Relaxed surfaces of PbVO4H (P-1)

Miller indices refer to the conventional cell with roughly a = 5.0 Å, b = 7.3 Å, c = 5.7 Å, alpha = 106.8°, beta = 94.6°, gamma = 77.5°. A slab's termination, or an adsorbate's site, needn't be the most stable one. Unless it was free, the lattice is the bulk crystal's, which may come from another functional.

A (010) slab (4 H, 16 O, 4 Pb and 4 V atoms), relaxed in r2SCAN+rVV10:
28
Lattice="4.9618 0 0 -0.4553 5.67 0 0 0 27.881" pbc="T T F"
H 1.964 2.603 7.044
O 1.882 2.734 7.993
O 3.261 0.291 8.139
V 2.539 1.413 9.071
Pb -0.271 4.305 9.131
O 1.262 0.645 9.941
O 3.679 2.177 10.087
O 1.116 3.49 10.859
O 3.531 5.019 11.005
Pb 0.075 1.378 11.823
V 2.256 4.243 11.869
O 1.553 5.403 12.814
O 2.903 2.946 12.924
H 3.322 3.25 13.775
H 2.754 0.444 14.106
O 3.174 0.747 14.957
O 4.068 3.96 15.067
V 3.365 5.121 16.012
Pb 1.039 2.316 16.058
O 2.09 4.344 16.876
O -0.001 0.204 17.022
O 2.397 1.517 17.794
O -0.147 3.049 17.94
V 3.537 2.28 18.81
Pb 0.931 5.058 18.75
O 2.815 3.403 19.742
O 4.195 0.96 19.888
H 4.112 1.091 20.837

A (001) slab (6 H, 24 O, 6 Pb and 6 V atoms), relaxed in r2SCAN+rVV10:
42
Lattice="4.9618 0 0 -1.57 7.0907 0 0 0 29.3643" pbc="T T F"
O 0.17 6.145 7.301
O 1.48 3.658 7.489
Pb 0.124 0.786 7.64
H 2.257 3.17 7.85
V 1.088 5.206 8.301
O 3.256 2.051 8.724
O 2.53 6.088 8.708
O 1.063 0.762 9.729
O 0.321 4.882 9.774
V 2.459 1.705 10.152
H 1.305 3.825 10.576
Pb 3.452 6.036 10.923
O 1.979 3.211 10.994
O 3.494 0.903 11.188
O 1.009 0.579 12.744
O 1.075 5.453 12.871
Pb -0.427 2.476 12.987
H 1.703 4.818 13.315
V 0.535 6.906 13.763
O 3.439 0.821 14.2
O 2.675 3.802 14.168
O 0.612 2.34 15.164
O -0.194 6.449 15.196
V 1.946 3.345 15.602
H 0.778 5.433 16.049
Pb 4.478 0.685 16.377
O 1.406 4.798 16.494
O 3.042 2.582 16.621
O 0.557 2.257 18.176
Pb 3.991 4.215 18.441
O 0.502 7.04 18.37
H 1.176 6.427 18.788
V 1.592 1.455 19.212
O 2.988 2.399 19.635
O 2.16 5.37 19.59
O 0.795 1.109 20.64
O -0.049 4.163 20.656
V 1.393 5.045 21.064
H 0.224 7.082 21.515
Pb 3.927 2.375 21.724
O 1.001 6.593 21.875
O 2.311 4.107 22.063

A (011) slab (8 H, 32 O, 8 Pb and 8 V atoms), relaxed in r2SCAN+rVV10:
56
Lattice="4.9618 0 0 -2.0253 10.239 0 0 0 29.7304" pbc="T T F"
Pb -1.922 10.099 7.484
O 3.16 1.615 7.712
O -0.334 8.453 7.963
H 1.806 4.386 8.606
V 2.416 1.967 9.128
O 1.033 0.905 9.247
O 2.02 9.167 9.237
O 1.908 3.695 9.272
O 1.1 6.432 9.31
V 0.602 8.153 9.304
H 1.754 6.225 10.027
O 3.485 1.736 10.402
O -0.16 8.56 10.737
Pb -0.427 4.113 11.047
Pb -0.007 0.037 11.212
O 2.701 5.935 11.397
O 0.953 2.309 11.868
H 0.727 8.169 12.08
V 1.945 6.217 12.847
O 3.38 3.377 12.938
O 1.291 7.885 12.855
O 0.65 5.08 12.975
O 2.715 0.561 13.093
V 2.095 2.241 13.111
H 3.289 0.267 13.856
O 3.057 6.136 14.122
O 1.395 2.555 14.59
Pb -0.851 8.348 14.847
Pb -0.515 4.355 14.884
O 2.201 10.148 15.141
O 0.538 6.567 15.609
H 2.332 2.197 15.874
V 3.526 0.222 16.62
O 2.906 1.903 16.637
O 2.946 7.622 16.755
O 0.216 9.326 16.792
O 2.305 4.817 16.875
V 1.651 6.486 16.884
H 2.869 4.534 17.65
O 4.668 0.154 17.862
O 0.895 6.768 18.333
Pb 0.666 2.426 18.519
Pb -0.939 8.59 18.684
O 3.756 4.142 18.993
O 2.136 0.728 19.328
H 1.841 6.478 19.703
V 2.994 4.549 20.426
O 2.496 6.27 20.42
O 4.588 1.558 20.484
O 1.576 3.536 20.493
O 1.687 9.008 20.458
V 3.206 0.496 20.602
H 1.79 8.317 21.125
O 3.93 4.249 21.767
O 2.462 0.848 22.019
Pb 0.556 2.603 22.247

A (11-1) slab (8 H, 32 O, 8 Pb and 8 V atoms), relaxed in r2SCAN+rVV10:
56
Lattice="7.2427 0 0 3.5851 6.9573 0 0 0 29.4982" pbc="T T F"
O 5.141 2.891 7.597
O 3.27 0.924 7.878
H 6.307 3.831 8.012
O 6.05 0.479 8.538
Pb 1.03 1.466 8.467
V 4.676 1.588 8.475
O 6.985 4.41 8.495
O 4.843 6.257 9.252
Pb 9.787 5.455 9.59
V 6.235 5.363 9.781
O 4.302 2.208 10.145
H 4.779 3.027 10.437
O 7.508 6.3 10.387
O 1.087 1.87 10.813
O 5.674 4.321 10.966
O 10.084 6.811 11.445
H 2.066 3.079 11.518
V 0.525 0.813 12.011
O 2.587 3.79 11.969
Pb 4.182 0.755 12.281
O 5.452 6.861 12.538
O 7.875 5.524 13.185
O 7.069 1.726 13.37
V 9.242 4.531 13.496
Pb 5.644 4.676 13.451
H 7.69 2.324 13.89
O 3.303 5.402 14.129
O 8.734 3.337 14.537
O 4.112 1.232 14.961
O 5.886 6.125 15.369
H 5.157 2.245 15.608
V 3.605 0.038 16.002
Pb 3.546 6.851 16.047
O 5.778 2.844 16.129
O 8.557 6.003 16.313
O 3.738 4.665 16.96
Pb 8.665 3.815 17.217
O 3.017 0.779 17.529
V 5.079 3.756 17.487
H 3.538 1.491 17.98
O 6.348 4.716 18.053
O 7.173 0.248 18.533
O 4.518 2.7 18.685
H 0.825 1.542 19.061
O 8.923 5.226 19.111
O 1.302 2.362 19.353
V 10.197 6.164 19.717
Pb 6.645 6.072 19.908
O 4.346 5.27 20.246
O 5.862 0.16 21.003
V 8.171 2.981 21.023
Pb 4.574 3.103 21.031
O 6.797 4.091 20.96
H 6.54 0.738 21.486
O 2.334 3.645 21.62
O 7.706 1.678 21.901

A (01-1) slab (6 H, 24 O, 6 Pb and 6 V atoms), relaxed in r2SCAN+rVV10:
42
Lattice="4.9618 0 0 -1.1146 7.7469 0 0 0 28.3977" pbc="T T F"
O 1.878 2.522 7.333
Pb 0.443 0.79 7.501
O 3.369 4.683 8.031
H 2.582 5.995 8.032
O 2.166 6.904 8.214
V 2.868 3.205 8.512
O 4.212 2.137 8.821
O 1.343 0.547 9.599
V 1.473 7.126 9.839
O 2.052 3.376 10.123
H 1.652 4.268 10.296
O 0.873 5.709 10.429
O 2.691 7.641 10.921
Pb 0.089 1.901 11.133
Pb 3.762 5.91 12.284
O 1.155 0.129 12.502
O 3.06 1.973 13.046
H 2.214 3.335 13.065
O 1.696 4.187 13.166
V 2.394 0.564 13.607
O 2.457 7.099 13.833
O -0.18 5.692 14.565
V 0.998 4.479 14.791
O 1.696 0.857 15.232
H 1.178 1.709 15.333
O 0.332 3.07 15.352
O 2.237 4.915 15.896
Pb 3.477 6.88 16.113
Pb 3.303 3.143 17.264
O -0.414 5.149 17.476
O 1.404 7.081 17.968
H 1.74 0.775 18.102
O 1.34 1.668 18.275
V 0.804 5.664 18.558
O 2.049 4.497 18.798
O 4.142 2.906 19.577
V 0.524 1.838 19.886
O 0.111 5.887 20.183
O 0.023 0.36 20.367
H -0.304 6.796 20.366
Pb 2.949 4.254 20.897
O 1.514 2.521 21.065
